Relaxed crystal structures

CrTi2F9 (C2), relaxed in r2SCAN+U:
{"group": "C2", "cell": {"a": 9.56, "b": 5.506, "c": 6.759, "beta": 90.37}, "sites": [["Cr", "2a", 0, 0, 0], ["Ti", "4c", 0.1666, 0.5024, 0.3289], ["F", "2b", 0, 0.5088, 0.5], ["F", "4c", 0.0829, 0.2409, 0.1624], ["F", "4c", 0.0842, 0.7491, 0.1613], ["F", "4c", 0.1611, 0.997, 0.8375], ["F", "4c", 0.2499, 0.2683, 0.502]]}

Cr2F5 (C2/c), relaxed in r2SCAN:
{"group": "C2/c", "cell": {"a": 7.825, "b": 7.439, "c": 7.113, "beta": 120.59}, "sites": [["Cr", "4c", 0.25, 0.25, 0], ["Cr", "4d", 0.25, 0.25, 0.5], ["F", "4e", 0, 0.1847, 0.25], ["F", "8f", 0.1334, 0.2238, 0.6797], ["F", "8f", 0.1822, 0.4962, 0.4606]]}

CrF3 (Imma), relaxed in r2SCAN+U:
{"group": "Imma", "cell": {"a": 5.384, "b": 7.274, "c": 5.111}, "sites": [["Cr", "4a", 0, 0, 0], ["F", "4e", 0, 0.25, 0.1172], ["F", "8g", 0.25, 0.9416, 0.25]]}
